Relaxed surfaces of Co2ZnSi (P4/mmm)

Miller indices refer to the conventional cell with roughly a = 2.7 Å, c = 5.9 Å. A slab's termination, or an adsorbate's site, needn't be the most stable one. Unless it was free, the lattice is the bulk crystal's, which may come from another functional.

A (001) slab (6 Co, 3 Si and 3 Zn atoms), relaxed in PBEsol with the first 6 atoms held:
12
Lattice="2.6922 0 0 0 2.6922 0 0 0 30.2352" pbc="T T F"
Co 0 0 11.316
Zn 1.346 1.346 12.964
Co 0 0 14.612
Si 1.346 1.346 15.942
Co 0 0 17.271
Zn 1.346 1.346 18.919
Zn 1.346 1.346 7.044
Co 0 0 8.644
Si 1.346 1.346 9.998
Co 0 0 20.52
Si 1.346 1.346 21.895
Co 0 0 23.14
